Relaxed structures from a DFT study of these cases:
- a 2-atom Ir cluster on β-Si3N4(10-10) with 4.5 NH2 and 4.5 NH per nm²
- a single Ir adatom on β-Si3N4(10-10) with 4.5 NH2 and 4.5 NH per nm²
- a 3-atom Ir cluster on β-Si3N4(10-10) with 4.5 NH2 and 4.5 NH per nm²
- a 4-atom Ir cluster on β-Si3N4(10-10) with 4.5 NH2 and 4.5 NH per nm²
- a 5-atom Ir cluster on β-Si3N4(10-10) with 4.5 NH2 and 4.5 NH per nm²
- a 6-atom Ir cluster on β-Si3N4(10-10) with 4.5 NH2 and 4.5 NH per nm²

They can include metastable forms and reference structures, such as a clean host or a free molecule. Learned potentials proposed many of the starting structures, and made any amorphous part.

A slab (H30Ir3N54Si36, net moment 3 μB), relaxed in PBEsol with the first 48 atoms held:
123
Lattice="11.5584 0 0 -1.5723 11.451 0 0 0 27.6" pbc="T T F"
H 10.956 0.417 2
H 8.768 2.326 2
H 6.58 4.234 2
H 4.391 6.142 2
H 2.203 8.051 2
H 0.014 9.96 2
H 4.838 0.961 3.159
H 2.649 2.87 3.159
H 0.461 4.778 3.159
H 9.831 6.686 3.159
H 7.642 8.595 3.159
H 5.454 10.504 3.159
Si 10.872 0.317 3.477
Si 8.683 2.225 3.477
Si 6.495 4.134 3.477
Si 4.306 6.042 3.477
Si 2.118 7.951 3.477
Si -0.071 9.859 3.477
N 5.232 0.477 3.956
N 9.247 0.663 3.975
N 3.044 2.386 3.956
N 7.058 2.571 3.975
N 0.855 4.294 3.956
N 4.87 4.48 3.975
N 10.225 6.203 3.956
N 2.681 6.388 3.975
N 8.037 8.111 3.956
N 0.493 8.297 3.975
N 5.848 10.02 3.956
N 9.863 10.205 3.975
N 0.355 1.511 4.179
N 9.725 3.42 4.179
N 7.536 5.328 4.179
N 5.348 7.237 4.179
N 3.159 9.145 4.179
N 0.971 11.054 4.179
Si 1.998 1.186 4.629
Si -0.19 3.095 4.629
Si 9.18 5.004 4.629
Si 6.991 6.912 4.629
Si 4.803 8.82 4.629
Si 2.614 10.729 4.629
Si 6.138 1.516 4.997
Si 3.95 3.425 4.997
Si 1.761 5.333 4.997
Si -0.427 7.242 4.997
Si 8.943 9.15 4.997
Si 6.754 11.059 4.997
N 7.252 0.59 5.944
N 10.064 8.242 5.949
N 7.877 10.152 5.945
N 5.063 2.494 5.95
N 2.871 4.418 5.952
N 0.688 6.331 5.956
N 2.103 1.262 6.366
N -0.074 3.176 6.373
N 9.295 5.086 6.378
N 7.137 7.015 6.364
N 4.945 8.951 6.353
N 2.731 10.825 6.365
Si 3.256 0.381 7.332
Si 1.074 2.281 7.334
Si 10.428 4.179 7.33
Si 8.225 6.082 7.338
Si 6.057 8.021 7.302
Si 3.868 9.921 7.315
Si 7.392 0.731 7.661
Si 5.207 2.67 7.688
Si 3.037 4.558 7.687
Si 0.811 6.463 7.687
Si 10.191 8.373 7.674
Si 7.995 10.265 7.673
N 9.03 0.397 8.145
N 6.87 2.311 8.113
N 4.701 4.273 8.074
N 2.438 6.131 8.188
N 0.264 8.049 8.164
N 9.635 9.95 8.154
N 4.168 1.454 8.298
N 1.959 3.37 8.324
N 5.116 6.975 8.281
N 9.156 7.154 8.348
N 4.812 10.959 8.294
N 0.175 1.253 8.44
N 9.539 3.154 8.437
N 7.332 5.06 8.438
N -0.244 5.262 8.352
N 2.976 8.891 8.406
N 7.012 9.021 8.353
N 0.788 10.802 8.432
Si 7.872 3.492 8.836
Si 3.533 7.3 8.812
Si 10.081 1.566 8.851
H 7.63 8.39 8.893
Si 1.34 9.211 8.88
Si -0.856 11.108 8.874
Si 5.687 5.462 8.982
H 9.677 6.597 9.037
H 0.245 4.733 9.083
H 4.09 1.433 9.322
H 2.269 3.046 9.262
H 4.884 10.727 9.282
H 6.233 7.526 10.528
N 9.8 1.376 10.578
N 7.751 3.29 10.627
N 6.297 6.508 10.642
N 3.572 7.131 10.618
N 1.325 8.904 10.595
N -0.949 10.775 10.578
H 9.486 0.445 10.854
H 8.406 2.49 10.868
Ir 4.657 5.367 11.03
H 2.605 7.216 10.976
H 4.069 7.932 11.033
H 0.388 9.106 10.969
H 9.69 10.574 10.963
H 8.124 4.11 11.123
H 7.155 6.257 11.133
H 1.973 9.516 11.101
H 10.55 1.676 11.202
Ir 5.762 3.055 11.191
H -0.432 11.39 11.208
Ir 3.475 3.329 11.438

A slab (H30Ir3N54Si36, net moment 3 μB), relaxed in rev-vdW-DF2 with the first 48 atoms held:
123
Lattice="11.5584 0 0 -1.5723 11.451 0 0 0 27.6" pbc="T T F"
H 10.956 0.417 2
H 8.768 2.326 2
H 6.58 4.234 2
H 4.391 6.142 2
H 2.203 8.051 2
H 0.014 9.96 2
H 4.838 0.961 3.159
H 2.649 2.87 3.159
H 0.461 4.778 3.159
H 9.831 6.686 3.159
H 7.642 8.595 3.159
H 5.454 10.504 3.159
Si 10.872 0.317 3.477
Si 8.683 2.225 3.477
Si 6.495 4.134 3.477
Si 4.306 6.042 3.477
Si 2.118 7.951 3.477
Si -0.071 9.859 3.477
N 5.232 0.477 3.956
N 9.247 0.663 3.975
N 3.044 2.386 3.956
N 7.058 2.571 3.975
N 0.855 4.294 3.956
N 4.87 4.48 3.975
N 10.225 6.203 3.956
N 2.681 6.388 3.975
N 8.037 8.111 3.956
N 0.493 8.297 3.975
N 5.848 10.02 3.956
N 9.863 10.205 3.975
N 0.355 1.511 4.179
N 9.725 3.42 4.179
N 7.536 5.328 4.179
N 5.348 7.237 4.179
N 3.159 9.145 4.179
N 0.971 11.054 4.179
Si 1.998 1.186 4.629
Si -0.19 3.095 4.629
Si 9.18 5.004 4.629
Si 6.991 6.912 4.629
Si 4.803 8.82 4.629
Si 2.614 10.729 4.629
Si 6.138 1.516 4.997
Si 3.95 3.425 4.997
Si 1.761 5.333 4.997
Si -0.427 7.242 4.997
Si 8.943 9.15 4.997
Si 6.754 11.059 4.997
N 7.255 0.593 5.949
N 7.873 10.148 5.949
N 5.065 2.492 5.953
N 2.869 4.42 5.953
N 0.691 6.33 5.964
N 10.062 8.238 5.954
N 2.095 1.259 6.37
N -0.082 3.174 6.375
N 9.285 5.085 6.383
N 7.134 7.016 6.363
N 4.947 8.956 6.362
N 2.721 10.823 6.367
Si 3.247 0.377 7.339
Si 1.064 2.278 7.34
Si 10.429 4.186 7.336
Si 8.226 6.096 7.349
Si 6.069 8.026 7.313
Si 3.874 9.936 7.323
Si 7.407 0.753 7.67
Si 5.211 2.656 7.691
Si 3.021 4.56 7.687
Si 0.827 6.475 7.701
Si 10.199 8.381 7.683
Si 8.011 10.284 7.677
N 9.048 0.422 8.14
N 6.882 2.338 8.132
N 4.682 4.255 8.059
N 2.466 6.149 8.205
N 0.279 8.063 8.169
N 9.65 9.965 8.152
N 4.17 1.446 8.312
N 1.961 3.366 8.318
N -0.231 5.271 8.343
N 5.16 6.982 8.333
N 9.155 7.171 8.344
N 6.997 9.062 8.34
N 4.803 10.996 8.298
N 2.988 8.91 8.424
N 0.183 1.267 8.474
N 9.547 3.175 8.462
N 7.33 5.101 8.485
N 0.794 10.814 8.464
Si 3.562 7.328 8.838
Si 10.087 1.582 8.883
Si 7.886 3.523 8.873
Si 5.645 5.401 8.945
Si 1.348 9.22 8.903
Si -0.854 11.117 8.903
H 9.56 6.69 9.149
H 7.461 8.518 9.073
H 0.121 4.825 9.191
H 4.016 1.472 9.324
H 2.188 3.098 9.29
H 4.627 10.979 9.301
N 9.81 1.382 10.606
N 3.662 7.193 10.636
N 1.329 8.885 10.615
N -0.984 10.76 10.599
N 7.795 3.397 10.669
H 9.449 0.471 10.886
H 9.667 10.463 10.947
H 8.451 2.649 10.985
H 2.721 7.173 11.05
H 4.099 8.046 11.02
H 0.39 9.019 11.001
H 8.09 4.281 11.101
Ir 4.903 5.511 11.104
H 10.576 1.642 11.229
Ir 5.792 3.118 11.224
H 1.953 9.492 11.155
H 6.177 7.848 11.335
H -0.518 11.36 11.279
Ir 3.511 3.516 11.497
N 6.203 6.88 11.678
H 7.153 6.651 11.97

A slab (H30Ir3N54Si36, net moment 3 μB), relaxed in PBEsol with the first 48 atoms held:
123
Lattice="11.5584 0 0 -1.5723 11.451 0 0 0 27.6" pbc="T T F"
H 10.956 0.417 2
H 8.768 2.326 2
H 6.58 4.234 2
H 4.391 6.142 2
H 2.203 8.051 2
H 0.014 9.96 2
H 4.838 0.961 3.159
H 2.649 2.87 3.159
H 0.461 4.778 3.159
H 9.831 6.686 3.159
H 7.642 8.595 3.159
H 5.454 10.504 3.159
Si 10.872 0.317 3.477
Si 8.683 2.225 3.477
Si 6.495 4.134 3.477
Si 4.306 6.042 3.477
Si 2.118 7.951 3.477
Si -0.071 9.859 3.477
N 5.232 0.477 3.956
N 9.247 0.663 3.975
N 3.044 2.386 3.956
N 7.058 2.571 3.975
N 0.855 4.294 3.956
N 4.87 4.48 3.975
N 10.225 6.203 3.956
N 2.681 6.388 3.975
N 8.037 8.111 3.956
N 0.493 8.297 3.975
N 5.848 10.02 3.956
N 9.863 10.205 3.975
N 0.355 1.511 4.179
N 9.725 3.42 4.179
N 7.536 5.328 4.179
N 5.348 7.237 4.179
N 3.159 9.145 4.179
N 0.971 11.054 4.179
Si 1.998 1.186 4.629
Si -0.19 3.095 4.629
Si 9.18 5.004 4.629
Si 6.991 6.912 4.629
Si 4.803 8.82 4.629
Si 2.614 10.729 4.629
Si 6.138 1.516 4.997
Si 3.95 3.425 4.997
Si 1.761 5.333 4.997
Si -0.427 7.242 4.997
Si 8.943 9.15 4.997
Si 6.754 11.059 4.997
N 7.252 0.59 5.952
N 5.071 2.519 5.965
N 2.891 4.421 5.965
N 0.686 6.327 5.953
N 10.065 8.25 5.97
N 7.88 10.149 5.969
N 2.105 1.274 6.343
N -0.088 3.198 6.348
N 2.739 10.81 6.346
N 9.296 5.1 6.363
N 7.108 7 6.366
N 4.928 8.918 6.362
Si 3.24 0.353 7.282
Si 1.038 2.274 7.283
Si 10.416 4.185 7.321
Si 8.241 6.098 7.322
Si 6.051 8.008 7.321
Si 3.858 9.905 7.321
Si 7.38 0.721 7.683
Si 5.176 2.58 7.708
Si 2.952 4.521 7.708
Si 0.803 6.449 7.686
Si 10.187 8.374 7.715
Si 8.009 10.281 7.712
N 6.829 2.3 8.139
N 2.443 6.115 8.147
N 9.012 0.406 8.185
N 0.265 8.018 8.194
N 0.116 1.24 8.309
N 4.141 1.376 8.293
N 1.891 3.336 8.304
N 4.59 4.153 8.31
N -0.248 5.251 8.339
N 9.149 7.147 8.338
N 6.982 9.047 8.311
N 9.645 9.953 8.262
N 0.759 10.753 8.306
N 4.776 10.961 8.299
N 9.514 3.162 8.407
N 7.327 5.045 8.388
N 5.129 6.963 8.389
N 2.961 8.877 8.408
Si 5.711 5.413 8.839
Si -0.817 11.187 8.833
Si 10.078 1.583 8.864
Si 7.874 3.455 8.869
Si 3.475 7.295 8.871
Si 1.314 9.222 8.865
H 0.162 4.76 9.138
H 9.559 6.657 9.137
H 3.862 1.44 9.308
H 2.076 3.013 9.295
H 7.167 8.721 9.258
H 4.562 10.973 9.295
Ir 4.142 3.615 10.515
N 10.117 1.367 10.589
N 7.701 3.158 10.561
N 5.537 5.214 10.596
N 3.219 7.081 10.565
N 1.101 9.229 10.591
N -0.603 11.432 10.591
H 6.761 2.891 10.894
H 3.067 6.117 10.902
H 0.04 0.235 10.987
H 9.187 1.488 11.004
H 10.765 2.022 11.047
H 1.344 8.324 11.007
H 1.66 9.963 11.048
H -0.234 10.545 10.993
Ir 2.35 1.553 11.086
H 6.406 4.924 11.059
H 5.121 6.034 11.054
H 8.273 3.611 11.272
H 3.585 7.713 11.274
Ir 3.499 2.84 12.607

A slab (H30Ir3N54Si36, net moment 3 μB), relaxed in rev-vdW-DF2 with the first 48 atoms held:
123
Lattice="11.5584 0 0 -1.5723 11.451 0 0 0 27.6" pbc="T T F"
H 10.956 0.417 2
H 8.768 2.326 2
H 6.58 4.234 2
H 4.391 6.142 2
H 2.203 8.051 2
H 0.014 9.96 2
H 4.838 0.961 3.159
H 2.649 2.87 3.159
H 0.461 4.778 3.159
H 9.831 6.686 3.159
H 7.642 8.595 3.159
H 5.454 10.504 3.159
Si 10.872 0.317 3.477
Si 8.683 2.225 3.477
Si 6.495 4.134 3.477
Si 4.306 6.042 3.477
Si 2.118 7.951 3.477
Si -0.071 9.859 3.477
N 5.232 0.477 3.956
N 9.247 0.663 3.975
N 3.044 2.386 3.956
N 7.058 2.571 3.975
N 0.855 4.294 3.956
N 4.87 4.48 3.975
N 10.225 6.203 3.956
N 2.681 6.388 3.975
N 8.037 8.111 3.956
N 0.493 8.297 3.975
N 5.848 10.02 3.956
N 9.863 10.205 3.975
N 0.355 1.511 4.179
N 9.725 3.42 4.179
N 7.536 5.328 4.179
N 5.348 7.237 4.179
N 3.159 9.145 4.179
N 0.971 11.054 4.179
Si 1.998 1.186 4.629
Si -0.19 3.095 4.629
Si 9.18 5.004 4.629
Si 6.991 6.912 4.629
Si 4.803 8.82 4.629
Si 2.614 10.729 4.629
Si 6.138 1.516 4.997
Si 3.95 3.425 4.997
Si 1.761 5.333 4.997
Si -0.427 7.242 4.997
Si 8.943 9.15 4.997
Si 6.754 11.059 4.997
N 7.253 0.59 5.956
N 5.071 2.519 5.967
N 2.891 4.421 5.967
N 0.684 6.323 5.957
N 10.063 8.246 5.974
N 7.88 10.146 5.973
N 2.098 1.268 6.348
N -0.095 3.191 6.353
N 9.291 5.096 6.367
N 7.103 7.001 6.369
N 4.92 8.917 6.367
N 2.729 10.807 6.352
Si 3.237 0.355 7.294
Si 1.036 2.274 7.294
Si 10.415 4.185 7.331
Si 8.238 6.097 7.328
Si 6.048 8.011 7.327
Si 3.856 9.909 7.33
Si 7.382 0.727 7.69
Si 5.181 2.595 7.712
Si 2.964 4.53 7.712
Si 0.81 6.455 7.693
Si 10.193 8.38 7.721
Si 8.013 10.288 7.718
N 6.834 2.31 8.146
N 9.018 0.415 8.185
N 2.454 6.125 8.152
N 0.275 8.028 8.195
N 0.124 1.252 8.347
N 4.146 1.386 8.295
N 1.909 3.336 8.301
N 4.6 4.166 8.317
N -0.24 5.253 8.334
N 9.145 7.159 8.33
N 6.973 9.062 8.312
N 9.652 9.961 8.266
N 0.767 10.768 8.345
N 4.772 10.97 8.312
N 9.52 3.171 8.433
N 7.332 5.054 8.412
N 5.133 6.975 8.411
N 2.964 8.887 8.431
Si 10.078 1.587 8.887
Si 7.878 3.463 8.891
Si 5.715 5.423 8.864
Si 3.479 7.304 8.891
Si 1.317 9.227 8.889
Si -0.818 11.191 8.866
H 0.065 4.839 9.215
H 9.401 6.779 9.241
H 3.891 1.429 9.306
H 2.039 3.052 9.298
H 7.017 8.848 9.306
H 4.496 11.041 9.29
N 10.078 1.341 10.611
N 7.7 3.163 10.582
Ir 4.132 3.611 10.599
N 5.55 5.231 10.63
N 3.215 7.084 10.584
N 1.086 9.193 10.614
N -0.625 11.406 10.633
H 6.774 2.883 10.931
H 3.057 6.13 10.934
H 0.023 0.197 11.033
H 9.141 1.407 11.014
H 1.288 8.276 11.018
H -0.268 10.524 11.039
H 10.693 1.995 11.113
H 6.419 4.949 11.094
H 5.148 6.053 11.092
H 1.646 9.898 11.109
Ir 2.337 1.544 11.196
H 8.293 3.582 11.294
H 3.564 7.724 11.294
Ir 3.494 2.856 12.713

A slab (H30Ir4N54Si36, net moment 2 μB), relaxed in r2SCAN+rVV10 with the first 48 atoms held:
124
Lattice="11.5584 0 0 -1.5723 11.451 0 0 0 27.6" pbc="T T F"
H 10.956 0.417 2
H 8.768 2.326 2
H 6.58 4.234 2
H 4.391 6.142 2
H 2.203 8.051 2
H 0.014 9.96 2
H 4.838 0.961 3.159
H 2.649 2.87 3.159
H 0.461 4.778 3.159
H 9.831 6.686 3.159
H 7.642 8.595 3.159
H 5.454 10.504 3.159
Si 10.872 0.317 3.477
Si 8.683 2.225 3.477
Si 6.495 4.134 3.477
Si 4.306 6.042 3.477
Si 2.118 7.951 3.477
Si -0.071 9.859 3.477
N 5.232 0.477 3.956
N 9.247 0.663 3.975
N 3.044 2.386 3.956
N 7.058 2.571 3.975
N 0.855 4.294 3.956
N 4.87 4.48 3.975
N 10.225 6.203 3.956
N 2.681 6.388 3.975
N 8.037 8.111 3.956
N 0.493 8.297 3.975
N 5.848 10.02 3.956
N 9.863 10.205 3.975
N 0.355 1.511 4.179
N 9.725 3.42 4.179
N 7.536 5.328 4.179
N 5.348 7.237 4.179
N 3.159 9.145 4.179
N 0.971 11.054 4.179
Si 1.998 1.186 4.629
Si -0.19 3.095 4.629
Si 9.18 5.004 4.629
Si 6.991 6.912 4.629
Si 4.803 8.82 4.629
Si 2.614 10.729 4.629
Si 6.138 1.516 4.997
Si 3.95 3.425 4.997
Si 1.761 5.333 4.997
Si -0.427 7.242 4.997
Si 8.943 9.15 4.997
Si 6.754 11.059 4.997
N 7.26 0.602 5.938
N 5.059 2.508 5.938
N 10.055 8.221 5.941
N 7.875 10.136 5.929
N 2.879 4.432 5.958
N 0.7 6.326 5.957
N 4.9 8.893 6.349
N 2.708 10.821 6.348
N 2.115 1.286 6.363
N -0.082 3.189 6.369
N 9.288 5.099 6.373
N 7.092 6.984 6.362
Si 3.248 0.378 7.319
Si 1.064 2.288 7.318
Si 10.433 4.205 7.325
Si 8.229 6.097 7.331
Si 6.054 8.014 7.307
Si 3.859 9.925 7.283
Si 8.004 10.279 7.649
Si 7.394 0.733 7.669
Si 5.191 2.638 7.657
Si 3.014 4.578 7.688
Si 0.845 6.484 7.686
Si 10.184 8.369 7.661
N 9.071 0.435 8.07
N 6.844 2.338 8.088
N 4.652 4.224 8.14
N 0.267 8.057 8.123
N 9.648 9.954 8.117
N 2.488 6.167 8.238
N 4.785 10.978 8.231
N 4.162 1.438 8.307
N 1.98 3.359 8.299
N -0.189 5.266 8.281
N 9.15 7.165 8.298
N 6.973 9.077 8.254
N 0.175 1.262 8.414
N 9.538 3.191 8.446
N 5.172 6.983 8.405
N 2.941 8.912 8.354
N 0.774 10.809 8.409
N 7.344 5.078 8.46
Si 10.084 1.593 8.817
Si 7.878 3.472 8.841
Si 1.315 9.223 8.834
Si -0.869 11.117 8.843
Si 5.686 5.397 8.853
Si 3.565 7.397 8.866
H 4.503 1.024 9.189
H 2.245 2.967 9.191
H 8.768 7.348 9.216
H 4.684 10.879 9.249
H -0.179 5.086 9.273
H 6.729 9.198 9.256
N 1.209 8.883 10.531
N -1.124 10.926 10.547
N 9.91 1.45 10.59
N 7.715 3.079 10.584
N 5.443 5.172 10.554
N 3.659 7.554 10.662
H 10.572 0.73 10.908
H 6.779 3.327 10.893
H 4.848 4.441 10.911
H 0.278 8.703 10.877
H 9.909 10.124 10.873
H 2.709 7.58 11.043
Ir 7.855 0.822 11.107
H 10.174 2.311 11.061
H 4.175 6.765 11.051
H 8.341 3.603 11.192
H 1.683 9.533 11.155
H -0.401 11.18 11.204
H 6.025 5.587 11.266
Ir 4.476 9.477 11.306
Ir 5.599 0.348 11.36
Ir 6.738 9.972 11.389

A slab (H30Ir4N54Si36, net moment 4 μB), relaxed in r2SCAN+rVV10 with the first 48 atoms held:
124
Lattice="11.5584 0 0 -1.5723 11.451 0 0 0 27.6" pbc="T T F"
H 10.956 0.417 2
H 8.768 2.326 2
H 6.58 4.234 2
H 4.391 6.142 2
H 2.203 8.051 2
H 0.014 9.96 2
H 4.838 0.961 3.159
H 2.649 2.87 3.159
H 0.461 4.778 3.159
H 9.831 6.686 3.159
H 7.642 8.595 3.159
H 5.454 10.504 3.159
Si 10.872 0.317 3.477
Si 8.683 2.225 3.477
Si 6.495 4.134 3.477
Si 4.306 6.042 3.477
Si 2.118 7.951 3.477
Si -0.071 9.859 3.477
N 5.232 0.477 3.956
N 9.247 0.663 3.975
N 3.044 2.386 3.956
N 7.058 2.571 3.975
N 0.855 4.294 3.956
N 4.87 4.48 3.975
N 10.225 6.203 3.956
N 2.681 6.388 3.975
N 8.037 8.111 3.956
N 0.493 8.297 3.975
N 5.848 10.02 3.956
N 9.863 10.205 3.975
N 0.355 1.511 4.179
N 9.725 3.42 4.179
N 7.536 5.328 4.179
N 5.348 7.237 4.179
N 3.159 9.145 4.179
N 0.971 11.054 4.179
Si 1.998 1.186 4.629
Si -0.19 3.095 4.629
Si 9.18 5.004 4.629
Si 6.991 6.912 4.629
Si 4.803 8.82 4.629
Si 2.614 10.729 4.629
Si 6.138 1.516 4.997
Si 3.95 3.425 4.997
Si 1.761 5.333 4.997
Si -0.427 7.242 4.997
Si 8.943 9.15 4.997
Si 6.754 11.059 4.997
N 2.877 4.407 5.942
N 0.687 6.313 5.943
N 10.062 8.233 5.949
N 7.864 10.141 5.941
N 7.254 0.609 5.951
N 5.071 2.509 5.951
N 7.098 7.008 6.35
N 2.113 1.293 6.363
N -0.08 3.19 6.357
N 9.283 5.087 6.352
N 4.932 8.921 6.356
N 2.735 10.83 6.36
Si 3.255 0.391 7.308
Si 1.051 2.289 7.316
Si 10.432 4.201 7.309
Si 8.239 6.11 7.295
Si 6.051 8.004 7.315
Si 3.871 9.916 7.305
Si 7.381 0.743 7.677
Si 5.208 2.662 7.676
Si 3.003 4.551 7.663
Si 0.813 6.454 7.668
Si 10.19 8.361 7.685
Si 7.992 10.264 7.662
N 9.018 0.395 8.138
N 4.642 4.235 8.131
N 2.456 6.127 8.126
N 0.304 8.057 8.106
N 9.641 9.965 8.107
N 6.849 2.33 8.184
N 4.179 1.444 8.278
N 1.966 3.348 8.292
N 7.316 5.078 8.343
N -0.226 5.26 8.298
N 9.146 7.165 8.271
N 6.959 9.066 8.313
N 4.774 10.982 8.301
N 0.153 1.26 8.411
N 9.537 3.148 8.37
N 5.146 6.982 8.391
N 2.976 8.875 8.367
N 0.778 10.816 8.393
Si 10.06 1.572 8.834
Si 7.919 3.541 8.813
Si 5.695 5.402 8.841
Si 3.507 7.292 8.834
Si 1.342 9.233 8.794
Si -0.869 11.12 8.806
H 1.627 3.483 9.234
H 7.255 8.676 9.206
H 5.079 10.563 9.17
H 4.22 1.239 9.265
H -0.535 5.374 9.267
H 9.127 6.993 9.285
N 9.832 1.348 10.534
N 5.631 5.106 10.541
N 3.275 7.103 10.535
N 7.961 3.582 10.588
N 1.258 9.187 10.567
N -0.979 10.826 10.56
H 9.297 0.574 10.895
H 4.704 5.044 10.937
H 2.66 6.38 10.882
H 1.894 8.466 10.918
H 9.664 11.093 10.905
H 8.434 2.762 10.966
H 7.023 3.69 10.98
H 1.561 10.069 10.97
H 6.205 5.725 11.114
Ir -0.768 8.686 11.132
H -0.314 11.37 11.103
H 10.378 1.815 11.243
Ir 8.96 5.383 11.21
H 4.001 7.332 11.197
Ir 8.728 7.673 11.868
Ir -0.644 6.458 12.008

A slab (H30Ir4N54Si36, net moment 4 μB), relaxed in r2SCAN+rVV10 with the first 48 atoms held:
124
Lattice="11.5584 0 0 -1.5723 11.451 0 0 0 27.6" pbc="T T F"
H 10.956 0.417 2
H 8.768 2.326 2
H 6.58 4.234 2
H 4.391 6.142 2
H 2.203 8.051 2
H 0.014 9.96 2
H 4.838 0.961 3.159
H 2.649 2.87 3.159
H 0.461 4.778 3.159
H 9.831 6.686 3.159
H 7.642 8.595 3.159
H 5.454 10.504 3.159
Si 10.872 0.317 3.477
Si 8.683 2.225 3.477
Si 6.495 4.134 3.477
Si 4.306 6.042 3.477
Si 2.118 7.951 3.477
Si -0.071 9.859 3.477
N 5.232 0.477 3.956
N 9.247 0.663 3.975
N 3.044 2.386 3.956
N 7.058 2.571 3.975
N 0.855 4.294 3.956
N 4.87 4.48 3.975
N 10.225 6.203 3.956
N 2.681 6.388 3.975
N 8.037 8.111 3.956
N 0.493 8.297 3.975
N 5.848 10.02 3.956
N 9.863 10.205 3.975
N 0.355 1.511 4.179
N 9.725 3.42 4.179
N 7.536 5.328 4.179
N 5.348 7.237 4.179
N 3.159 9.145 4.179
N 0.971 11.054 4.179
Si 1.998 1.186 4.629
Si -0.19 3.095 4.629
Si 9.18 5.004 4.629
Si 6.991 6.912 4.629
Si 4.803 8.82 4.629
Si 2.614 10.729 4.629
Si 6.138 1.516 4.997
Si 3.95 3.425 4.997
Si 1.761 5.333 4.997
Si -0.427 7.242 4.997
Si 8.943 9.15 4.997
Si 6.754 11.059 4.997
N 7.254 0.596 5.947
N 5.054 2.505 5.943
N 7.872 10.126 5.941
N 2.875 4.425 5.952
N 0.694 6.333 5.955
N 10.065 8.228 5.951
N 4.929 8.912 6.339
N 2.72 10.839 6.34
N 2.113 1.286 6.36
N -0.081 3.181 6.366
N 9.295 5.098 6.367
N 7.11 7.012 6.357
Si 3.255 0.386 7.309
Si 1.051 2.273 7.316
Si 10.424 4.189 7.319
Si 8.23 6.099 7.315
Si 6.06 8.023 7.308
Si 3.869 9.928 7.261
Si 7.375 0.722 7.692
Si 5.189 2.632 7.666
Si 2.998 4.543 7.68
Si 0.819 6.462 7.682
Si 10.186 8.364 7.675
Si 7.991 10.264 7.664
N 9.052 0.411 8.079
N 6.841 2.342 8.082
N 4.635 4.215 8.147
N 9.639 9.94 8.139
N 2.452 6.119 8.196
N 0.265 8.038 8.184
N 2.917 8.843 8.217
N 4.153 1.438 8.315
N 1.96 3.336 8.319
N -0.204 5.242 8.295
N 9.154 7.156 8.282
N 6.953 9.077 8.306
N 4.757 10.97 8.256
N 0.159 1.248 8.409
N 9.531 3.168 8.422
N 7.331 5.08 8.411
N 5.149 6.97 8.357
N 0.759 10.804 8.366
Si 10.062 1.573 8.815
Si 7.877 3.485 8.819
Si 5.682 5.395 8.836
Si 3.528 7.343 8.773
Si 1.346 9.247 8.775
Si -0.878 11.112 8.838
H 2.348 2.861 9.124
H 4.411 1.081 9.241
H 0.058 4.858 9.191
H 8.961 7.148 9.273
H 6.611 9.235 9.258
H 4.665 10.828 9.273
N 5.516 5.171 10.539
N -1.048 10.883 10.539
N 9.821 1.402 10.564
N 7.745 3.221 10.566
N 3.512 7.452 10.55
N 1.461 9.225 10.551
H 10.295 0.572 10.907
H 6.863 3.597 10.906
H 4.783 4.606 10.937
H 4.34 7.004 10.925
H 0.863 9.954 10.927
H 9.923 10.163 10.929
Ir 7.683 1.059 11.03
H 2.726 7.014 11.02
H 1.153 8.368 11
H 10.191 2.18 11.103
H 8.475 3.683 11.101
Ir 3.596 9.629 11.063
H 0.931 0.033 11.239
H 6.024 5.7 11.231
Ir 5.476 0.455 11.79
Ir 5.809 10.243 11.798
